Relaxed structures from a DFT study of an N vacancy near the interface of SiO2 on Si3N4

They can include metastable forms and reference structures, such as a clean host or a free molecule. Learned potentials proposed many of the starting structures, and made any amorphous part.

A periodic cell (H22N161O150Si194, charge -1), relaxed in HSE06:
527
Lattice="11.3 11.3 0 -11.3 11.3 0 0.0291 0.0511 25.4063" pbc="T T T"
O 6.296 10.138 0.142
Si 6.855 8.616 0.237
O -5.003 10.141 0.158
Si -4.434 8.622 0.254
Si -8.086 9.725 0.328
Si 3.21 9.718 0.31
O -0.802 10.578 0.328
N 1.788 17.777 0.344
O -2.298 5.894 0.368
N 1.789 6.459 0.362
N -0.585 7.855 0.443
O 10.462 10.578 0.386
O -2.292 17.197 0.354
N -0.588 19.17 0.445
Si -1.674 13.549 0.697
Si -1.668 2.228 0.755
O 4.994 5.905 0.783
N -7.109 8.361 0.827
N 4.186 8.356 0.804
O 5.001 17.213 0.79
N 1.673 9.256 0.884
O -0.223 14.245 0.939
N 1.671 20.575 0.897
O -0.224 2.933 0.998
Si 1.142 2.007 1.118
N -7.526 11.135 1.118
N 3.773 11.133 1.091
Si 1.148 13.324 1.056
Si -5.176 16.08 1.078
Si 6.13 16.087 1.088
N -3.012 3.074 1.314
Si 3.472 3.811 1.348
Si -5.794 10.903 1.308
Si 5.503 10.897 1.292
N -3.005 14.392 1.3
Si 3.478 15.128 1.315
Si -1.293 6.6 1.42
Si -1.298 17.911 1.414
N -5.033 12.33 1.641
N 6.263 12.321 1.636
O -8.743 13.819 1.71
O 2.555 13.839 1.667
N -6.214 14.801 1.734
N 5.085 14.803 1.715
N -4.672 7.955 1.835
N 6.615 7.952 1.818
N -2.039 12.168 1.826
Si -0.68 11.127 1.886
Si 10.612 11.109 1.947
N 9.263 12.166 1.919
N -0.105 5.484 2.011
Si 1.51 6.115 1.981
N -0.095 16.812 2.005
Si 1.527 17.434 1.965
Si -3.526 12.896 2.088
Si 7.762 12.884 2.116
N 0.677 12.183 2.211
N 0.657 0.872 2.282
N 2.714 16.258 2.32
N 2.693 4.938 2.35
N -4.188 5.272 2.434
Si -6.263 8.408 2.389
Si 5.02 8.4 2.368
N -4.194 16.572 2.416
Si 1.297 9.184 2.581
Si 1.317 20.494 2.603
Si -5.782 13.45 2.744
Si 5.504 13.449 2.724
Si -3.273 3.879 2.824
N -6.091 10.046 2.819
N 5.192 10.038 2.802
Si -3.264 15.195 2.812
N -2.149 7.098 2.899
N -0.322 9.77 2.855
Si -7.542 11.009 2.919
Si 3.748 11.009 2.888
Si -3.923 18.209 2.944
N -2.167 18.395 2.894
N -0.308 21.054 2.913
Si -3.901 6.912 2.959
H -1.035 9.056 2.951
H -1.011 20.326 2.983
N 1.456 7.532 3.078
N 1.488 18.839 3.065
H 3.584 6.875 3.431
N -4.221 13.846 3.423
N 7.048 13.844 3.428
Si -0.332 4.582 3.464
N 2.373 10.178 3.516
Si -0.316 15.928 3.463
H 3.633 18.183 3.5
N -8.907 10.167 3.559
N 4.298 12.555 3.632
N -1.815 3.81 3.747
N -6.878 7.477 3.703
N 4.369 7.462 3.661
N -6.992 12.558 3.654
N 0.878 14.727 3.734
N -1.8 15.146 3.733
N 0.857 3.384 3.771
Si 0.707 12.997 3.824
Si 2.385 15.535 3.834
Si 0.693 1.649 3.921
Si 2.356 4.211 3.864
H -1.564 13.193 4.103
H 9.685 12.847 4.278
N -0.837 12.582 4.437
Si -1.645 6.701 4.535
Si -1.672 18.006 4.539
N -0.146 5.97 4.637
N 6.772 7.348 4.553
N -4.455 7.366 4.581
N -0.145 17.317 4.641
N -0.771 1.152 4.657
N 2.399 5.649 4.73
Si 1.325 6.897 4.721
N 2.421 16.964 4.703
Si 1.359 18.225 4.711
N 1.957 12.446 4.896
N 3.401 3.503 5.008
N -9.329 12.397 4.962
N 3.443 14.825 4.973
N -2.851 5.538 5.118
Si 5.192 7.171 5.137
Si 1.879 10.723 5.098
Si -7.768 13.144 5.137
Si 3.522 13.163 5.104
N -2.906 16.824 5.083
Si -6.033 7.202 5.172
Si -9.35 10.668 5.187
H -3.864 13.736 5.225
H 7.375 13.789 5.209
Si -2.264 3.995 5.463
Si -2.268 15.316 5.451
N 0.317 10.426 5.675
N -2.023 7.77 5.845
Si -1.019 11.621 5.781
N -2.111 19.05 5.824
Si -3.499 6.832 5.929
Si 3.32 16.297 5.938
Si -3.572 18.117 5.89
N 0.464 21.559 5.908
Si 3.284 4.97 5.965
N 4.846 5.634 6.01
Si 10.432 11.408 5.984
N -3.205 13.994 5.967
N 8.039 14.013 5.956
N 4.886 16.96 6.02
N 1.815 7.688 6.202
N 3.039 10.147 6.249
N 1.921 19.02 6.159
N -8.116 10.151 6.273
N -2.367 10.681 6.279
H -0.448 4.984 6.363
N 9.002 10.557 6.381
H -5.64 10.708 6.366
H 5.523 10.659 6.427
H -0.472 16.346 6.357
N 4.989 8.244 6.519
N -1.109 4.274 6.649
N -6.181 8.274 6.559
N -1.127 15.628 6.64
N 4.172 12.838 6.684
N -7.048 12.851 6.681
Si -7.885 8.526 6.808
Si 3.3 8.517 6.783
Si -1.991 9.082 6.889
Si 4.257 11.132 6.978
Si -6.894 11.151 6.979
Si -2.116 20.214 7.046
N -0.565 12.173 7.313
N 2.282 16.487 7.321
N 2.26 5.167 7.37
N -4.275 6.547 7.405
Si 0.354 10.659 7.384
Si -5.529 16.568 7.431
Si 5.805 16.571 7.445
N -4.347 17.859 7.375
N -0.464 0.647 7.532
Si -3.793 13.816 7.564
Si 7.489 13.767 7.555
Si 1.794 6.783 7.735
N 7.53 9.165 7.701
Si 7.963 10.844 7.75
N 6.08 14.839 7.666
N -5.202 14.863 7.659
Si 1.836 18.129 7.683
Si 0.653 21.789 7.663
Si 6.225 8.12 7.826
N -3.57 9.163 7.758
Si -3.279 10.902 7.768
Si -4.94 8.137 7.865
N -0.526 9.29 7.945
N -4.429 12.205 7.939
N 6.815 12.155 7.928
N 1.627 11.531 8.147
Si -6.584 13.857 8.097
Si 4.671 13.868 8.087
N 0.631 3.12 8.249
Si -1.008 3.732 8.229
N -9.432 11.602 8.215
Si -1.04 15.145 8.24
N 3.119 7.696 8.318
N 0.586 14.492 8.273
N 3.197 18.952 8.289
N -2.303 2.614 8.44
Si 0.535 12.827 8.405
Si 0.671 1.462 8.472
N -2.343 14.05 8.523
Si 1.978 4.056 8.634
Si 1.956 15.417 8.596
N -6.904 10.904 8.684
N 4.202 10.855 8.702
N 0.462 18.329 8.697
N 4.874 5.559 8.841
Si -0.299 19.942 8.802
N 0.555 6.944 8.94
N -7.982 14.424 8.886
N 3.251 14.419 8.869
N 4.923 16.853 8.861
N 8.911 11.019 9.178
N -2.369 11.172 9.201
Si 5.656 11.684 9.228
Si 0.239 8.606 9.301
Si -5.533 11.734 9.266
Si -6.991 7.035 9.442
Si 4.253 7.026 9.436
Si 2.586 10.985 9.437
N -5.654 8.154 9.467
N 5.557 8.159 9.453
Si -8.48 11.048 9.526
Si 9.522 12.621 9.476
N -1.103 16.265 9.536
N -1.067 4.806 9.574
Si -1.873 12.785 9.587
H -6.05 16.309 9.604
H 5.299 16.303 9.624
N -6.144 13.214 9.734
N 5.075 13.171 9.698
N 1.685 9.561 9.868
N -0.133 1.233 9.984
N -9.008 9.597 10.012
N -0.195 12.608 9.971
N 1.702 16.291 10.066
Si 0.224 17.201 10.067
H -1.88 4.69 10.161
N 1.715 4.833 10.162
Si 0.236 5.719 10.194
H -1.83 16.068 10.207
N -4.769 10.671 10.322
N 6.456 10.665 10.287
Si 3.547 13.627 10.4
Si -7.678 13.666 10.444
Si 8.057 11.175 10.647
N -0.359 20.126 10.564
Si -3.186 11.178 10.696
N 2.409 12.312 10.67
N -8.819 12.412 10.748
Si -5.384 9.152 10.843
Si 5.844 9.159 10.821
H -2.485 18.575 10.85
N -0.399 8.69 10.891
N 8.512 12.85 10.863
N 3.841 6.521 11.033
H -2.498 7.033 11.015
N -2.836 12.888 10.983
N 3.874 17.815 11.032
Si 1.271 20.56 11.22
Si 2.882 16.386 11.31
Si 0.717 0.872 11.385
Si 2.924 5.049 11.357
Si 0.659 12.186 11.369
Si 1.163 9.229 11.465
Si -1.295 19.055 11.568
N -7.582 14.849 11.723
N 3.618 14.824 11.681
N -0.148 17.734 11.699
N -0.136 6.252 11.826
Si -1.334 7.536 11.754
O -4.17 8.775 11.902
O 7.025 8.767 11.9
N -6.727 9.148 11.95
N 4.455 9.199 11.902
N -10.409 10.644 12.201
N 8.692 10.791 12.211
Si -7.555 7.676 12.292
Si 3.76 7.664 12.314
N 0.941 10.698 12.269
N -2.549 10.788 12.266
N 2.025 19.371 12.346
N 2.028 8.036 12.407
Si 9.102 12.507 12.413
Si -2.204 12.504 12.501
N -0.502 1.629 12.57
N -0.499 12.929 12.594
O 2.133 16.75 12.714
O 2.225 5.439 12.783
Si 1.141 6.631 12.927
O -5.651 16.066 12.949
O 5.588 16.058 12.919
Si 1.11 18.009 12.856
Si -3.833 9.963 13.002
Si 7.432 9.966 12.966
N -5.189 11.08 13.043
N 6.081 11.087 13.003
Si 4.497 14.865 13.218
N -1.662 19.592 13.176
N -1.69 8.152 13.312
Si -6.66 10.234 13.307
Si 4.613 10.266 13.3
Si -6.746 14.878 13.267
H -1.129 20.431 13.388
H -1.12 8.966 13.514
O -8.041 11.057 13.46
O 3.257 11.128 13.521
O 5.372 13.557 13.539
O 8.019 13.016 13.552
O -5.883 13.57 13.611
N 4.687 7.088 13.739
Si -9.616 10.709 13.698
O -3.255 12.978 13.67
N -6.682 7.059 13.755
Si 1.695 10.763 13.79
O -3.79 18.093 13.824
Si -5.324 5.985 13.902
O -3.871 6.77 13.885
Si 6.511 12.489 13.888
Si -5.24 17.315 13.887
Si -4.781 12.467 13.959
Si 0.123 1.885 14.108
Si 0.121 13.207 14.135
O 1.139 3.132 14.237
O 1.17 14.419 14.217
Si -2.818 19.29 14.416
O 0.827 6.899 14.508
Si -2.896 7.943 14.506
O -10.303 11.896 14.53
O 0.799 18.22 14.456
O 3.594 3.764 14.611
N -3.715 9.453 14.649
N 7.597 9.466 14.61
O 0.94 11.898 14.617
O 3.586 15.06 14.592
O 1.476 9.452 14.677
O 1.453 20.753 14.662
N -6.436 9.56 14.905
N 4.876 9.581 14.884
O -1.062 2.074 15.175
Si -6.805 7.936 15.236
Si 4.536 7.954 15.228
O -1.051 13.458 15.197
O -5.121 5.18 15.309
O -5.044 16.536 15.306
Si 2.24 3.316 15.42
Si 1.528 8.041 15.441
O 6.44 11.874 15.41
Si 2.247 14.616 15.42
Si 1.493 19.345 15.416
O -4.886 11.846 15.473
Si -5.001 10.204 15.623
Si 6.326 10.234 15.586
O 3.056 7.67 15.787
O 3.015 18.968 15.803
O -2.099 19.067 15.848
O -2.186 7.752 15.945
O -8.872 13.197 16.238
O 2.431 13.198 16.247
O -5.706 7.404 16.338
O 5.621 7.437 16.343
O 1.552 4.394 16.477
O 1.551 15.687 16.47
Si -4.987 5.983 16.699
Si -4.938 17.326 16.702
Si -1.045 1.955 16.773
O -0.804 5.794 16.846
Si -1.048 13.3 16.795
O -0.775 17.114 16.817
O 0.838 8.242 16.88
O 0.812 19.558 16.867
Si -2.012 6.792 17.227
O -5.119 9.978 17.24
O 6.208 10.02 17.204
O 8.773 12.825 17.183
O -2.531 12.854 17.177
Si -1.957 18.15 17.172
O 0.111 0.947 17.254
O -3.493 6.115 17.323
O 0.101 12.284 17.275
O -3.446 17.5 17.307
Si 0.211 4.661 17.392
Si -9.583 12.198 17.354
Si 1.706 12.209 17.368
Si 0.221 15.984 17.392
O -0.707 3.351 17.468
O -9.297 10.578 17.475
O 1.969 10.584 17.488
O -0.712 14.686 17.512
O -5.764 16.44 17.73
O 5.475 16.424 17.739
Si 1.223 9.257 18.096
Si 1.242 20.559 18.08
O -6.597 14.113 18.392
O 4.715 14.091 18.388
O -1.652 7.519 18.648
Si -5.446 10.778 18.614
Si 5.867 10.785 18.595
Si -3.306 13.09 18.561
Si 7.997 13.099 18.559
O -3.998 14.555 18.61
O 7.305 14.564 18.588
O -1.602 18.874 18.595
O -0.205 9.695 18.732
O 4.405 11.463 18.745
O -4.443 12.006 18.723
O 6.851 12.024 18.737
O -9.015 12.876 18.717
O 2.29 12.873 18.728
Si -5.469 15.225 18.733
Si 5.827 15.217 18.733
O -6.896 11.479 18.756
O -0.162 21.03 18.751
O 0.562 5.051 18.907
O 0.587 16.399 18.896
Si 3.853 12.94 19.13
Si -7.457 12.953 19.131
O 2.092 8.402 19.197
O 2.111 19.697 19.179
Si -1.324 8.844 19.54
Si -1.292 20.173 19.532
O -2.231 12.791 19.721
O 9.064 12.813 19.73
O -2.736 9.58 19.781
O 8.584 9.589 19.771
O -5.259 9.843 19.932
O 6.06 9.831 19.898
O 3.821 6.552 20.211
O -5.553 15.938 20.172
O 5.76 15.937 20.172
O 3.846 17.873 20.215
Si 0.726 4.949 20.504
Si 2.491 7.46 20.475
Si 0.743 16.272 20.493
Si 2.51 18.777 20.472
O 1.832 3.796 20.743
O -7.387 13.4 20.681
O 3.93 13.402 20.674
O 1.847 15.112 20.716
Si 7.381 9.835 20.842
O 1.299 6.426 20.908
Si -3.929 9.841 20.861
O 1.321 17.741 20.915
O -0.7 8.739 21.048
Si 4.83 5.606 21.08
Si 4.848 16.915 21.077
O -0.691 20.054 21.053
O -0.65 4.524 21.305
Si -2.326 12.282 21.252
Si 8.97 12.284 21.254
O -0.64 15.845 21.282
Si 3.124 3.227 21.525
O -3.632 11.322 21.503
O 7.669 11.314 21.494
Si 3.138 14.541 21.502
O -1.064 11.35 21.627
O 10.24 11.359 21.619
O 2.861 8.435 21.726
O 2.867 19.757 21.724
O 4.003 15.837 21.948
O 3.994 4.526 21.959
O -5.506 6.532 21.986
O 5.776 6.533 21.978
O -4.034 8.706 22.013
O 7.264 8.698 21.991
O -2.333 13.702 22.036
Si -0.469 9.94 22.143
O 8.958 13.691 22.06
Si -0.458 21.258 22.147
O 1.108 10.243 22.373
O -10.181 10.265 22.377
Si -1.259 3.533 22.478
Si -1.256 14.852 22.452
O -8.647 13.75 22.839
O 2.661 13.766 22.811
Si -4.491 7.4 22.884
Si 6.8 7.397 22.867
O -0.02 2.666 23.024
Si -9.115 9.206 22.976
Si 2.176 9.187 22.971
O -0.012 13.988 22.99
O -3.216 6.477 23.287
O -3.225 17.777 23.273
O -1.172 9.439 23.504
O -1.158 20.781 23.52
Si 1.399 2.921 23.714
O -1.975 4.319 23.701
Si 1.407 14.246 23.676
O -1.974 15.631 23.678
O 1.45 15.925 23.743
O 1.441 4.6 23.772
O 1.269 8.13 23.806
O 1.267 19.456 23.808
O 3.662 6.521 24.016
O 3.674 17.849 24.015
O -8.085 9.823 24.08
O 3.207 9.817 24.064
Si -2.972 5.353 24.443
N -5.191 7.785 24.4
N 6.097 7.781 24.383
Si -2.974 16.657 24.432
Si 2.53 5.485 24.603
Si 2.534 16.809 24.582
H -1.77 13.124 24.729
H 9.554 13.074 24.795
O 1.496 13.191 24.902
O 1.483 1.88 24.954
O -4.377 4.749 25.025
O -4.38 16.05 25.014
Si -6.595 7.163 25.145
Si 4.698 7.15 25.132
Si -1.343 9.256 25.097
Si -1.353 20.569 25.107
O 3.339 4.215 25.206
O 3.347 15.537 25.175
O 8.427 8.87 25.335
Si 1.071 7.977 25.398
O -2.863 8.884 25.36
Si 1.068 19.299 25.4
